Relaxed crystal structures

CaGa2Sb2O7 (R32), relaxed in r2SCAN+rVV10:
{"group": "R32", "cell": {"a": 5.311, "c": 22.945}, "sites": [["Ca", "3a", 0, 0, 0], ["Ga", "6c", 0, 0, 0.4214], ["Sb", "6c", 0, 0, 0.2227], ["O", "3b", 0, 0, 0.5], ["O", "18f", 0.0131, 0.6471, 0.9361]]}

CaGaGe (P63/mmc), relaxed in r2SCAN+rVV10:
{"group": "P6_3/mmc", "cell": {"a": 4.182, "c": 17.261}, "sites": [["Ca", "2a", 0, 0, 0], ["Ca", "2b", 0, 0, 0.25], ["Ga", "4f", "1/3", "2/3", 0.153], ["Ge", "4f", "1/3", "2/3", 0.6116]]}

CaPtGa (Pnma), relaxed in r2SCAN+rVV10:
{"group": "Pnma", "cell": {"a": 7.05, "b": 4.409, "c": 7.544}, "sites": [["Ca", "4c", 0.0131, 0.25, 0.687], ["Ga", "4c", 0.1629, 0.25, 0.0748], ["Pt", "4c", 0.2934, 0.25, 0.3942]]}

CaNi2GaO6 (C2/m), relaxed in r2SCAN+rVV10:
{"group": "C2/m", "cell": {"a": 4.917, "b": 8.565, "c": 5.689, "beta": 105.87}, "sites": [["Ca", "2c", 0, 0, 0.5], ["Ga", "2b", 0, 0.5, 0], ["Ni", "4g", 0, 0.1688, 0], ["O", "4i", 0.2133, 0, 0.1832], ["O", "8j", 0.239, 0.3317, 0.1841]]}

CaNi2GaO6 (C2), relaxed in r2SCAN+rVV10:
{"group": "C2", "cell": {"a": 5.03, "b": 8.363, "c": 5.706, "beta": 107.39}, "sites": [["Ca", "2b", 0, 0, 0.5], ["Ga", "2a", 0, 0.5017, 0], ["Ni", "2a", 0, 0.173, 0], ["Ni", "2a", 0, 0.837, 0], ["O", "4c", 0.2106, 0.006, 0.1832], ["O", "4c", 0.2177, 0.3327, 0.1957], ["O", "4c", 0.2396, 0.6743, 0.1783]]}

CaNi2Ga (P63/mmc), relaxed in r2SCAN+rVV10:
{"group": "P6_3/mmc", "cell": {"a": 4.081, "c": 9.718}, "sites": [["Ca", "2c", "1/3", "2/3", 0.25], ["Ga", "2a", 0, 0, 0], ["Ni", "4f", "1/3", "2/3", 0.5348]]}

CaNi3 (P63/mmc), relaxed in r2SCAN+rVV10:
{"group": "P6_3/mmc", "cell": {"a": 3.978, "c": 9.491}, "sites": [["Ca", "2c", "1/3", "2/3", 0.25], ["Ni", "2a", 0, 0, 0], ["Ni", "4f", "1/3", "2/3", 0.5331]]}

Ca2Ni5Ga (P-3m1), relaxed in r2SCAN+rVV10:
{"group": "P-3m1", "cell": {"a": 4.03, "c": 9.618}, "sites": [["Ca", "2d", "1/3", "2/3", 0.2574], ["Ga", "1a", 0, 0, 0], ["Ni", "1b", 0, 0, 0.5], ["Ni", "2d", "1/3", "2/3", 0.5343], ["Ni", "2d", "1/3", "2/3", 0.9645]]}

Ca3Ni4Ga4 (I-43m), relaxed in r2SCAN+rVV10:
{"group": "I-43m", "cell": {"a": 7.299}, "sites": [["Ca", "6b", 0, 0.5, 0.5], ["Ni", "8c", 0.1225, 0.1225, 0.1225], ["Ga", "8c", 0.805, 0.805, 0.805]]}

Ca5Ni13Ga2 (P-3m1), relaxed in r2SCAN+rVV10:
{"group": "P-3m1", "cell": {"a": 4.022, "c": 24.021}, "sites": [["Ca", "1a", 0, 0, 0], ["Ca", "2d", "1/3", "2/3", 0.1962], ["Ca", "2d", "1/3", "2/3", 0.5972], ["Ga", "2c", 0, 0, 0.2993], ["Ni", "1b", 0, 0, 0.5], ["Ni", "2c", 0, 0, 0.1114], ["Ni", "2d", "1/3", "2/3", 0.9007], ["Ni", "2d", "1/3", "2/3", 0.0859], ["Ni", "2d", "1/3", "2/3", 0.3139], ["Ni", "2d", "1/3", "2/3", 0.7142], ["Ni", "2d", "1/3", "2/3", 0.4863]]}
